Relaxed structures from a DFT study of Cl on S's site in free-standing monolayer 1T-ZrS2

They can include metastable forms and reference structures, such as a clean host or a free molecule. Learned potentials proposed many of the starting structures, and made any amorphous part.

A slab (ClS71Zr36, charge +2, net moment 1 μB), relaxed in r2SCAN+rVV10:
108
Lattice="22.0701 0 0 -11.035 19.1132 0 0 0 19" pbc="T T F"
S 1.829 1.069 8.01
S 20.241 1.069 8.01
S 0 4.236 8.012
S 3.734 4.28 8.02
S 18.336 4.281 8.018
S 11.035 16.926 8.015
S 5.531 1.076 8.056
S 9.199 1.071 8.076
S 12.869 1.071 8.075
S 16.539 1.076 8.054
S 7.364 4.255 8.089
S 11.034 4.257 8.091
S 14.706 4.256 8.087
S -1.858 7.438 8.058
S 1.857 7.438 8.059
S 5.527 7.435 8.089
S 9.199 7.435 8.105
S 12.869 7.435 8.104
S 16.542 7.435 8.088
S -3.687 10.617 8.078
S 0 10.621 8.066
S 3.686 10.617 8.078
S 7.364 10.612 8.09
S 11.034 10.612 8.102
S 14.705 10.613 8.09
S -5.522 13.796 8.075
S -1.84 13.803 8.073
S 1.839 13.803 8.073
S 5.521 13.796 8.074
S 9.198 13.794 8.083
S 12.871 13.794 8.084
S -7.362 16.971 8.054
S -3.675 16.988 8.062
S -0.001 16.99 8.072
S 3.674 16.988 8.06
S 7.361 16.971 8.053
Zr 1.944 3.248 9.341
Zr 20.123 3.249 9.339
Zr 11.036 18.992 9.338
Zr 18.388 -0.001 9.454
Zr 5.558 3.178 9.534
Zr 9.206 3.187 9.526
Zr 12.862 3.186 9.525
Zr 16.509 3.179 9.531
Zr -3.694 6.411 9.534
Zr 0 6.377 9.458
Zr 3.694 6.41 9.535
Zr 7.364 6.375 9.543
Zr 14.705 6.376 9.542
Zr -5.525 9.566 9.526
Zr -1.835 9.565 9.502
Zr 1.834 9.565 9.502
Zr 5.524 9.566 9.527
Zr 9.198 9.555 9.549
Zr 12.871 9.555 9.549
Zr -7.353 12.732 9.523
Zr -3.676 12.744 9.515
Zr 0 12.746 9.515
Zr 3.676 12.744 9.514
Zr 7.352 12.733 9.522
Zr 11.034 12.733 9.537
Zr -9.17 15.895 9.53
Zr -5.509 15.928 9.497
Zr -1.836 15.926 9.512
Zr 1.836 15.926 9.512
Zr 5.509 15.929 9.495
Zr 9.169 15.896 9.529
Zr -7.352 19.11 9.455
Zr -3.673 19.105 9.498
Zr 0 19.11 9.513
Zr 3.675 19.105 9.496
Zr 11.035 6.374 9.551
Cl 0.001 2.123 10.885
S 3.632 2.138 10.889
S 18.438 2.139 10.887
S -1.83 5.261 10.889
S 1.829 5.261 10.89
S 0 8.469 10.93
S -3.683 14.872 10.949
S 3.682 14.872 10.948
S -9.233 18.084 10.887
S -5.54 18.063 10.925
S -1.846 18.052 10.949
S 1.845 18.052 10.948
S 5.539 18.063 10.924
S 9.232 18.083 10.885
S 7.353 2.112 10.963
S 11.035 2.117 10.965
S 14.717 2.113 10.961
S 5.508 5.304 10.964
S 9.194 5.301 10.98
S 12.876 5.301 10.979
S 16.561 5.303 10.963
S -3.669 8.497 10.964
S 3.668 8.497 10.965
S 7.349 8.497 10.98
S 11.035 8.495 10.99
S 14.72 8.497 10.979
S -5.514 11.684 10.965
S -1.837 11.675 10.952
S 1.837 11.675 10.952
S 5.513 11.684 10.965
S 9.19 11.687 10.976
S 12.879 11.687 10.976
S -7.35 14.874 10.96
S 0 14.867 10.954
S 7.349 14.874 10.959
S 11.034 14.876 10.959

A slab (ClS71Zr36, charge +1), relaxed in r2SCAN+rVV10:
108
Lattice="22.0701 0 0 -11.035 19.1132 0 0 0 19" pbc="T T F"
S 1.829 1.068 7.998
S 5.53 1.079 8.049
S 16.538 1.079 8.046
S 20.24 1.068 7.995
S 0 4.234 7.997
S 3.738 4.282 8.011
S 18.331 4.282 8.007
S -1.862 7.436 8.047
S 1.861 7.436 8.048
S 11.035 16.919 8.011
S -7.365 16.969 8.049
S 3.676 16.988 8.05
S 7.364 16.968 8.047
S 9.199 1.075 8.071
S 12.869 1.075 8.069
S 7.365 4.259 8.092
S 11.034 4.262 8.097
S 14.704 4.259 8.089
S 5.531 7.434 8.092
S 9.2 7.436 8.119
S 12.867 7.436 8.118
S 16.537 7.434 8.089
S -3.692 10.615 8.07
S 0 10.62 8.051
S 3.691 10.615 8.072
S 7.369 10.61 8.099
S 11.034 10.611 8.119
S 14.7 10.611 8.097
S -5.528 13.794 8.071
S -1.842 13.802 8.06
S 1.841 13.802 8.06
S 5.526 13.793 8.071
S 9.201 13.79 8.092
S 12.867 13.791 8.092
S -3.678 16.989 8.051
S -0.001 16.992 8.06
Zr 20.119 3.249 9.322
Zr 1.947 3.251 9.324
Zr 11.035 18.989 9.32
Zr 0.001 6.379 9.442
Zr -7.352 19.109 9.445
Zr 7.349 19.109 9.442
Zr 5.56 3.177 9.532
Zr 9.206 3.187 9.526
Zr 12.861 3.186 9.525
Zr 16.506 3.179 9.528
Zr -3.695 6.412 9.529
Zr 3.696 6.413 9.532
Zr 14.704 6.377 9.55
Zr -1.835 9.566 9.487
Zr 1.834 9.566 9.488
Zr 5.524 9.567 9.529
Zr 16.545 9.566 9.525
Zr -7.353 12.732 9.527
Zr -3.676 12.744 9.504
Zr -0.001 12.746 9.498
Zr 3.674 12.744 9.504
Zr 7.352 12.732 9.527
Zr -9.17 15.894 9.533
Zr -5.508 15.928 9.488
Zr -1.836 15.925 9.498
Zr 1.835 15.925 9.497
Zr 5.506 15.927 9.486
Zr 9.168 15.895 9.531
Zr -3.673 19.103 9.488
Zr -0.001 19.109 9.503
Zr 3.672 19.103 9.485
Zr 7.366 6.375 9.553
Zr 11.035 6.375 9.564
Zr 9.198 9.555 9.565
Zr 12.87 9.555 9.563
Zr 11.034 12.732 9.551
Cl 0 2.122 10.869
S 3.627 2.138 10.877
S 18.442 2.138 10.874
S -1.828 5.257 10.874
S 1.824 5.258 10.877
S -0.001 8.468 10.914
S -1.836 11.675 10.937
S 1.834 11.675 10.938
S -3.681 14.872 10.937
S -0.001 14.866 10.938
S 3.68 14.873 10.937
S -1.846 18.05 10.937
S -9.235 18.089 10.877
S -5.54 18.064 10.915
S 1.846 18.05 10.936
S 5.539 18.064 10.913
S 9.233 18.089 10.875
S 7.351 2.108 10.958
S 11.035 2.113 10.962
S 14.718 2.109 10.956
S 5.503 5.301 10.964
S 9.192 5.297 10.987
S 12.878 5.297 10.985
S 16.566 5.3 10.961
S -3.664 8.497 10.957
S 3.662 8.497 10.959
S 7.344 8.497 10.988
S 11.035 8.494 11.005
S 14.725 8.497 10.986
S -5.509 11.685 10.962
S 5.508 11.686 10.963
S 9.187 11.69 10.987
S 12.882 11.689 10.986
S -7.347 14.877 10.958
S 7.345 14.878 10.958
S 11.034 14.882 10.964

A slab (ClS71Zr36, net moment 1 μB), relaxed in r2SCAN+rVV10:
108
Lattice="22.0701 0 0 -11.035 19.1132 0 0 0 19" pbc="T T F"
S 1.832 1.068 8.015
S 20.239 1.069 8.017
S 0 4.236 8.021
S 3.73 4.278 8.009
S 18.341 4.278 8.011
S 11.035 16.928 8.002
S 5.531 1.075 8.054
S 9.2 1.07 8.074
S 12.87 1.07 8.074
S 16.539 1.075 8.054
S 7.364 4.257 8.086
S 11.035 4.257 8.083
S 14.706 4.257 8.087
S -1.856 7.437 8.057
S 1.857 7.437 8.057
S 5.53 7.434 8.087
S 9.2 7.434 8.104
S 12.87 7.434 8.104
S 16.541 7.434 8.087
S -3.687 10.617 8.075
S 0 10.62 8.057
S 3.687 10.617 8.075
S 7.365 10.612 8.081
S 11.035 10.612 8.102
S 14.705 10.612 8.082
S -5.522 13.796 8.073
S -1.84 13.803 8.069
S 1.84 13.803 8.069
S 5.522 13.796 8.072
S 9.2 13.792 8.082
S 12.87 13.792 8.082
S -7.36 16.972 8.052
S -3.676 16.989 8.054
S 0 16.991 8.069
S 3.677 16.989 8.054
S 7.361 16.972 8.052
Zr 11.037 18.984 9.341
Zr 1.952 3.251 9.35
Zr 20.118 3.251 9.353
Zr 5.562 3.178 9.531
Zr 9.208 3.187 9.525
Zr 12.861 3.187 9.524
Zr 16.507 3.178 9.531
Zr -3.697 6.413 9.533
Zr 0 6.375 9.461
Zr 3.696 6.412 9.533
Zr 7.365 6.376 9.542
Zr 14.705 6.376 9.543
Zr -5.526 9.567 9.524
Zr -1.834 9.563 9.5
Zr 1.835 9.563 9.499
Zr 5.526 9.566 9.525
Zr 9.199 9.554 9.548
Zr 12.871 9.555 9.549
Zr -7.353 12.732 9.522
Zr -3.675 12.743 9.511
Zr 0.001 12.745 9.511
Zr 3.676 12.743 9.511
Zr 7.353 12.732 9.521
Zr 11.035 12.732 9.538
Zr -9.17 15.893 9.528
Zr -5.51 15.928 9.496
Zr -1.837 15.926 9.51
Zr 1.836 15.926 9.509
Zr 5.509 15.928 9.495
Zr 9.168 15.894 9.527
Zr -7.352 19.11 9.457
Zr -3.673 19.105 9.498
Zr 0.001 19.11 9.511
Zr 3.675 19.105 9.498
Zr 7.355 19.111 9.458
Zr 11.035 6.375 9.55
Cl 0.002 2.119 10.894
S 3.636 2.137 10.892
S 18.433 2.136 10.894
S -1.83 5.266 10.896
S 1.831 5.264 10.894
S 0 8.472 10.93
S -1.837 11.676 10.949
S 1.837 11.676 10.949
S -3.682 14.87 10.947
S 3.682 14.87 10.947
S -9.231 18.081 10.889
S -5.538 18.062 10.927
S -1.845 18.051 10.948
S 1.844 18.051 10.948
S 5.538 18.062 10.927
S 9.231 18.081 10.888
S 7.352 2.113 10.97
S 11.035 2.115 10.965
S 14.718 2.113 10.97
S 5.511 5.304 10.964
S 9.194 5.3 10.98
S 12.876 5.3 10.981
S 16.56 5.304 10.964
S -3.668 8.496 10.971
S 3.668 8.496 10.97
S 7.349 8.497 10.98
S 11.035 8.495 10.998
S 14.721 8.497 10.98
S -5.511 11.685 10.964
S 5.511 11.685 10.963
S 9.19 11.687 10.977
S 12.88 11.687 10.977
S -7.351 14.874 10.967
S 0 14.866 10.957
S 7.351 14.874 10.966
S 11.035 14.874 10.959

A slab (ClS71Zr36, charge +1), relaxed in HSE06:
108
Lattice="22.0655 0 0 -11.0328 19.1093 0 0 0 19" pbc="T T F"
S 1.828 1.068 8.008
S 20.238 1.068 8.008
S 0 4.234 8.009
S 3.737 4.281 8.016
S 18.328 4.281 8.015
S 11.032 16.917 8.016
S 5.531 1.078 8.054
S 9.198 1.073 8.077
S 12.868 1.073 8.077
S 16.534 1.078 8.054
S 7.364 4.257 8.095
S 11.033 4.26 8.101
S 14.702 4.258 8.095
S -1.86 7.435 8.056
S 1.86 7.435 8.056
S 5.531 7.433 8.096
S 9.199 7.434 8.121
S 12.866 7.434 8.121
S 16.535 7.433 8.096
S -3.69 10.613 8.079
S 0 10.617 8.061
S 3.69 10.613 8.078
S 7.367 10.609 8.101
S 11.033 10.609 8.121
S 14.699 10.609 8.101
S -5.525 13.792 8.078
S -1.841 13.8 8.069
S 1.84 13.799 8.069
S 5.525 13.791 8.077
S 9.199 13.788 8.095
S 12.866 13.788 8.095
S -7.362 16.965 8.055
S -3.676 16.985 8.06
S 0 16.987 8.069
S 3.676 16.984 8.059
S 7.362 16.964 8.054
Zr 1.953 3.252 9.326
Zr 20.111 3.251 9.326
Zr 11.033 18.979 9.327
Zr 0.001 6.376 9.445
Zr -7.35 19.106 9.443
Zr 7.349 19.106 9.441
Zr 5.563 3.176 9.528
Zr 9.206 3.186 9.523
Zr 12.858 3.185 9.524
Zr 16.501 3.177 9.528
Zr -3.695 6.414 9.529
Zr 3.696 6.414 9.529
Zr 7.365 6.374 9.549
Zr 14.702 6.375 9.55
Zr -5.524 9.565 9.525
Zr -1.833 9.564 9.49
Zr 1.833 9.564 9.49
Zr 5.524 9.565 9.525
Zr -7.35 12.728 9.524
Zr -3.675 12.741 9.504
Zr 0 12.743 9.501
Zr 3.674 12.741 9.504
Zr 7.35 12.728 9.524
Zr 11.032 12.729 9.548
Zr -9.165 15.888 9.528
Zr -5.506 15.924 9.489
Zr -1.835 15.922 9.5
Zr 1.835 15.922 9.5
Zr 5.505 15.924 9.488
Zr 9.165 15.889 9.528
Zr -3.672 19.099 9.489
Zr 0 19.105 9.503
Zr 3.672 19.099 9.488
Zr 11.033 6.373 9.559
Zr 9.197 9.552 9.559
Zr 12.868 9.553 9.559
Cl 0 2.123 10.868
S 3.63 2.138 10.87
S 7.351 2.109 10.95
S 14.715 2.109 10.95
S 18.435 2.137 10.869
S -1.829 5.258 10.87
S 1.829 5.259 10.871
S 0 8.467 10.909
S -1.835 11.673 10.932
S 1.835 11.673 10.932
S -7.346 14.873 10.95
S -3.68 14.868 10.931
S 0 14.863 10.934
S 3.68 14.868 10.931
S 7.346 14.873 10.95
S -1.845 18.047 10.931
S 1.845 18.047 10.931
S -9.231 18.082 10.87
S -5.539 18.061 10.908
S 5.539 18.06 10.907
S 9.23 18.082 10.869
S 11.033 2.113 10.953
S 5.504 5.3 10.953
S 9.191 5.296 10.976
S 12.874 5.296 10.976
S 16.561 5.3 10.953
S -3.664 8.495 10.951
S 3.664 8.495 10.951
S 7.345 8.496 10.976
S 11.033 8.492 10.992
S 14.721 8.496 10.976
S -5.509 11.682 10.954
S 5.508 11.682 10.954
S 9.186 11.686 10.976
S 12.88 11.686 10.976
S 11.033 14.877 10.952

A slab (ClS71Zr36, net moment 1 μB), relaxed in HSE06:
108
Lattice="22.0655 0 0 -11.0328 19.1093 0 0 0 19" pbc="T T F"
S 1.83 1.068 8.024
S 20.237 1.068 8.023
S 0.001 4.234 8.026
S 3.73 4.276 8.011
S 18.336 4.277 8.01
S 11.034 16.926 8.01
S 5.53 1.075 8.057
S 9.198 1.07 8.077
S 12.868 1.07 8.077
S 16.536 1.075 8.057
S 7.363 4.257 8.09
S 11.033 4.256 8.085
S 14.703 4.257 8.09
S -1.856 7.436 8.059
S 1.857 7.436 8.059
S 5.53 7.433 8.09
S 9.198 7.433 8.109
S 12.868 7.434 8.109
S 16.537 7.433 8.091
S -3.686 10.615 8.08
S 0.001 10.617 8.061
S 3.687 10.614 8.079
S 7.364 10.611 8.086
S 11.033 10.612 8.11
S 14.702 10.611 8.087
S -5.521 13.793 8.079
S -1.84 13.8 8.074
S 1.84 13.8 8.073
S 5.522 13.793 8.078
S 9.2 13.789 8.09
S 12.867 13.789 8.091
S -7.359 16.968 8.059
S -3.676 16.985 8.059
S 0 16.987 8.072
S 3.677 16.985 8.059
S 7.36 16.968 8.057
Zr 1.956 3.253 9.349
Zr 20.109 3.253 9.348
Zr 11.034 18.976 9.346
Zr 5.563 3.178 9.528
Zr 9.206 3.187 9.52
Zr 12.859 3.187 9.521
Zr 16.502 3.179 9.527
Zr -3.696 6.413 9.527
Zr 0.001 6.373 9.456
Zr 3.697 6.412 9.527
Zr 7.364 6.374 9.541
Zr 11.033 6.374 9.547
Zr 14.702 6.374 9.541
Zr -1.834 9.561 9.496
Zr 1.835 9.561 9.497
Zr 5.525 9.564 9.522
Zr 9.198 9.552 9.547
Zr 12.868 9.552 9.548
Zr 16.541 9.564 9.522
Zr -3.675 12.741 9.508
Zr 0.001 12.742 9.507
Zr 3.676 12.74 9.507
Zr 7.352 12.728 9.522
Zr 11.033 12.73 9.542
Zr 14.715 12.728 9.522
Zr -9.166 15.888 9.528
Zr -5.508 15.924 9.496
Zr -1.836 15.922 9.506
Zr 1.836 15.923 9.506
Zr 5.509 15.924 9.495
Zr 9.167 15.889 9.526
Zr -7.351 19.107 9.454
Zr -3.673 19.102 9.494
Zr 0.001 19.107 9.506
Zr 3.674 19.102 9.494
Zr 7.353 19.107 9.452
Cl 0.001 2.121 10.888
S 3.637 2.137 10.883
S 18.429 2.137 10.882
S -1.831 5.264 10.883
S 1.832 5.265 10.884
S 0 8.468 10.919
S -1.836 11.673 10.939
S 1.837 11.673 10.939
S -3.68 14.867 10.938
S 0.001 14.863 10.946
S 3.681 14.867 10.937
S -1.843 18.048 10.937
S 1.844 18.048 10.937
S -9.227 18.077 10.882
S -5.537 18.06 10.917
S 5.538 18.06 10.916
S 9.227 18.076 10.881
S 7.352 2.113 10.96
S 11.033 2.114 10.953
S 14.714 2.113 10.959
S 5.509 5.303 10.953
S 9.193 5.299 10.97
S 12.873 5.299 10.97
S 16.557 5.303 10.953
S -3.667 8.494 10.961
S 3.668 8.494 10.961
S 7.347 8.495 10.971
S 11.033 8.493 10.99
S 14.719 8.495 10.971
S -5.509 11.682 10.955
S 5.509 11.682 10.954
S 9.188 11.684 10.971
S 12.878 11.684 10.971
S -7.348 14.871 10.961
S 7.349 14.872 10.96
S 11.033 14.872 10.954

A slab (ClS71Zr36, charge -1), relaxed in r2SCAN+rVV10:
108
Lattice="22.0701 0 0 -11.035 19.1132 0 0 0 19" pbc="T T F"
S 1.833 1.066 8.039
S 20.241 1.067 8.044
S 0.001 4.236 8.041
S 3.724 4.273 8.004
S 18.349 4.273 8.014
S 11.037 16.937 8.012
S 5.529 1.07 8.058
S 9.203 1.066 8.071
S 12.877 1.066 8.076
S 16.547 1.072 8.068
S 7.366 4.256 8.078
S 11.04 4.253 8.067
S 14.713 4.256 8.088
S -1.851 7.435 8.064
S 1.854 7.436 8.06
S 5.53 7.434 8.079
S 9.202 7.435 8.091
S 12.877 7.434 8.095
S 16.546 7.432 8.087
S -3.682 10.616 8.076
S 0.002 10.618 8.054
S 3.687 10.619 8.074
S 7.365 10.617 8.069
S 11.039 10.618 8.097
S 14.712 10.615 8.072
S -5.518 13.798 8.075
S -1.837 13.802 8.069
S 1.843 13.803 8.07
S 5.524 13.8 8.077
S 9.204 13.797 8.089
S 12.872 13.796 8.088
S -7.359 16.975 8.063
S -3.675 16.988 8.05
S 0.004 16.99 8.069
S 3.682 16.99 8.057
S 7.363 16.977 8.069
Zr 1.957 3.252 9.371
Zr 20.117 3.252 9.376
Zr 11.037 18.98 9.374
Zr 18.391 -0.002 9.484
Zr 5.565 3.179 9.53
Zr 9.21 3.187 9.518
Zr 12.865 3.187 9.523
Zr 16.51 3.178 9.541
Zr -3.693 6.413 9.541
Zr 0.003 6.373 9.477
Zr 3.699 6.412 9.531
Zr 7.367 6.374 9.53
Zr 11.038 6.375 9.538
Zr 14.709 6.374 9.54
Zr -5.523 9.566 9.525
Zr -1.832 9.562 9.506
Zr 1.839 9.562 9.503
Zr 5.529 9.566 9.52
Zr 9.202 9.554 9.539
Zr 12.873 9.554 9.542
Zr -7.35 12.731 9.524
Zr -3.673 12.743 9.513
Zr 0.003 12.744 9.512
Zr 3.679 12.743 9.514
Zr 7.356 12.732 9.525
Zr 11.038 12.733 9.542
Zr -9.165 15.892 9.54
Zr -5.507 15.927 9.503
Zr -1.834 15.926 9.51
Zr 1.839 15.926 9.514
Zr 5.513 15.927 9.509
Zr 9.172 15.893 9.542
Zr -7.35 19.111 9.476
Zr -3.671 19.107 9.501
Zr 0.003 19.11 9.511
Zr 3.677 19.106 9.509
Cl 0.006 2.123 10.922
S 3.648 2.138 10.907
S 18.429 2.138 10.917
S -1.83 5.272 10.914
S 1.838 5.271 10.909
S 0.004 8.476 10.94
S -9.221 18.076 10.912
S -5.529 18.061 10.938
S 5.536 18.06 10.946
S 9.23 18.075 10.916
S 7.359 2.116 10.977
S 11.036 2.114 10.963
S 14.715 2.115 10.986
S 5.52 5.307 10.962
S 9.197 5.302 10.972
S 12.876 5.302 10.977
S 16.556 5.308 10.972
S -3.668 8.498 10.985
S 3.674 8.496 10.978
S 7.353 8.495 10.972
S 11.037 8.493 10.996
S 14.721 8.497 10.978
S -5.507 11.685 10.966
S -1.835 11.678 10.953
S 1.84 11.677 10.953
S 5.512 11.683 10.965
S 9.193 11.682 10.979
S 12.883 11.683 10.979
S -7.346 14.871 10.985
S -3.676 14.868 10.952
S 0.002 14.865 10.966
S 3.681 14.867 10.955
S 7.352 14.869 10.987
S 11.039 14.867 10.972
S -1.84 18.051 10.951
S 1.843 18.05 10.955

A slab (ClS71Zr36, charge -2, net moment 1 μB), relaxed in r2SCAN+rVV10:
108
Lattice="22.0701 0 0 -11.035 19.1132 0 0 0 19" pbc="T T F"
S 1.829 1.068 8.028
S 20.241 1.067 8.024
S 0 4.235 8.025
S 3.723 4.274 8.006
S 18.345 4.274 8.004
S 11.034 16.937 8.003
S 7.361 16.975 8.049
S 5.527 1.072 8.052
S 9.197 1.069 8.072
S 12.869 1.068 8.067
S 16.541 1.073 8.052
S 7.362 4.256 8.078
S 11.033 4.255 8.074
S 14.706 4.256 8.076
S -1.854 7.437 8.054
S 1.853 7.436 8.052
S 5.528 7.433 8.079
S 9.198 7.433 8.091
S 12.87 7.434 8.093
S 16.541 7.434 8.076
S -3.686 10.617 8.067
S -0.001 10.619 8.054
S 3.684 10.616 8.068
S 7.361 10.613 8.072
S 11.034 10.614 8.09
S 14.705 10.614 8.072
S -5.523 13.798 8.069
S -1.841 13.803 8.063
S 1.839 13.803 8.065
S 5.521 13.797 8.066
S 9.2 13.793 8.077
S 12.869 13.794 8.074
S -7.361 16.976 8.051
S -3.679 16.99 8.054
S -0.002 16.991 8.063
S 3.676 16.989 8.051
Zr 1.954 3.249 9.368
Zr 20.117 3.25 9.365
Zr 11.036 18.98 9.366
Zr 5.562 3.179 9.53
Zr 9.208 3.186 9.525
Zr 12.862 3.186 9.523
Zr 16.508 3.179 9.528
Zr -3.697 6.411 9.528
Zr 0 6.373 9.469
Zr 3.696 6.411 9.53
Zr 7.364 6.374 9.539
Zr 11.035 6.374 9.543
Zr 14.705 6.374 9.537
Zr -1.836 9.562 9.503
Zr 1.836 9.562 9.503
Zr 5.525 9.566 9.523
Zr 9.199 9.554 9.542
Zr 12.871 9.554 9.542
Zr 16.545 9.566 9.522
Zr -7.352 12.731 9.521
Zr -3.676 12.744 9.513
Zr 0 12.744 9.512
Zr 3.676 12.743 9.512
Zr 7.353 12.731 9.521
Zr 11.035 12.733 9.537
Zr -9.169 15.891 9.528
Zr -5.511 15.928 9.502
Zr -1.838 15.926 9.513
Zr 1.837 15.926 9.511
Zr 5.511 15.927 9.5
Zr 9.17 15.892 9.528
Zr -7.354 19.111 9.472
Zr -3.675 19.106 9.504
Zr 0 19.11 9.513
Zr 3.675 19.106 9.501
Zr 7.354 19.111 9.468
Cl -0.001 2.121 10.913
S 3.642 2.137 10.912
S 18.429 2.137 10.909
S -1.833 5.268 10.909
S 1.834 5.268 10.908
S 0.001 8.473 10.942
S -9.227 18.074 10.911
S -5.534 18.059 10.941
S 5.536 18.06 10.94
S 9.228 18.074 10.907
S 7.355 2.114 10.979
S 11.037 2.114 10.973
S 14.718 2.113 10.976
S 5.514 5.306 10.972
S 9.196 5.301 10.982
S 12.877 5.301 10.983
S 16.558 5.305 10.967
S -3.669 8.494 10.977
S 3.672 8.495 10.977
S 7.351 8.497 10.983
S 11.036 8.494 10.997
S 14.72 8.496 10.983
S -5.511 11.684 10.971
S -1.836 11.676 10.956
S 1.839 11.676 10.958
S 5.513 11.684 10.967
S 9.191 11.685 10.982
S 12.881 11.684 10.98
S -7.351 14.87 10.977
S -3.68 14.868 10.959
S 0.002 14.865 10.963
S 3.682 14.869 10.957
S 7.353 14.871 10.976
S 11.036 14.869 10.971
S 1.846 18.05 10.955
S -1.842 18.05 10.96

A slab (ClS71Zr36, charge +1), relaxed in rev-vdW-DF2:
108
Lattice="21.9866 0 0 -10.9933 19.041 0 0 0 19" pbc="T T F"
S 1.823 1.064 7.985
S 5.51 1.075 8.036
S 16.476 1.074 8.033
S 20.165 1.063 7.983
S 0.001 4.218 7.984
S 3.725 4.266 7.998
S 18.262 4.266 7.995
S -1.854 7.408 8.034
S 1.855 7.408 8.035
S 0 10.579 8.038
S -1.835 13.75 8.048
S 1.835 13.749 8.048
S -7.337 16.904 8.037
S -3.664 16.924 8.039
S 0 16.927 8.047
S 3.663 16.924 8.037
S 7.337 16.904 8.034
S 10.994 16.854 7.998
S 9.165 1.07 8.058
S 12.821 1.07 8.057
S 7.338 4.243 8.08
S 10.993 4.246 8.084
S 14.649 4.243 8.076
S 5.511 7.406 8.08
S 9.166 7.408 8.107
S 12.819 7.408 8.105
S 16.475 7.406 8.077
S -3.678 10.575 8.058
S 3.678 10.575 8.059
S 7.342 10.57 8.086
S 10.993 10.571 8.106
S 14.645 10.571 8.084
S -5.506 13.741 8.059
S 5.506 13.741 8.058
S 9.167 13.738 8.079
S 12.819 13.739 8.079
Zr 1.941 3.239 9.324
Zr 20.043 3.237 9.322
Zr 10.994 18.917 9.32
Zr 0.001 6.355 9.442
Zr -7.323 19.037 9.445
Zr 7.322 19.037 9.442
Zr 5.54 3.164 9.532
Zr 9.172 3.174 9.526
Zr 12.813 3.174 9.525
Zr 16.444 3.166 9.528
Zr -3.68 6.388 9.529
Zr 3.683 6.389 9.532
Zr 14.649 6.352 9.55
Zr -5.504 9.53 9.525
Zr -1.827 9.53 9.487
Zr 1.827 9.53 9.488
Zr 5.504 9.53 9.529
Zr -7.324 12.683 9.527
Zr -3.662 12.696 9.504
Zr 0 12.698 9.498
Zr 3.661 12.695 9.504
Zr 7.325 12.684 9.527
Zr -9.134 15.833 9.533
Zr 9.134 15.835 9.531
Zr -5.486 15.867 9.488
Zr -1.829 15.865 9.498
Zr 1.828 15.864 9.497
Zr 5.486 15.866 9.486
Zr -3.659 19.031 9.488
Zr 0 19.037 9.503
Zr 3.658 19.031 9.485
Zr 7.339 6.351 9.553
Zr 10.994 6.351 9.564
Zr 9.164 9.518 9.565
Zr 12.822 9.519 9.563
Zr 10.993 12.684 9.551
Cl 0 2.113 10.882
S 3.614 2.13 10.89
S 18.373 2.13 10.887
S -1.82 5.237 10.887
S 1.818 5.237 10.889
S 0 8.436 10.926
S -1.828 11.63 10.95
S -3.666 14.816 10.95
S 3.667 14.816 10.949
S -9.2 18.02 10.889
S -5.519 17.995 10.928
S -1.839 17.981 10.95
S 1.839 17.982 10.949
S 5.519 17.996 10.925
S 9.199 18.02 10.888
S 7.324 2.1 10.971
S 10.994 2.104 10.974
S 14.663 2.1 10.969
S 5.482 5.281 10.976
S 9.158 5.277 11
S 12.83 5.277 10.998
S 16.504 5.28 10.973
S -3.649 8.465 10.969
S 3.649 8.465 10.972
S 7.317 8.465 11.001
S 10.994 8.462 11.017
S 14.67 8.464 10.998
S -5.487 11.641 10.974
S 1.828 11.63 10.95
S 5.487 11.641 10.976
S 9.153 11.645 11
S 12.834 11.645 10.999
S -7.318 14.821 10.971
S 0 14.809 10.951
S 7.318 14.821 10.971
S 10.993 14.825 10.976
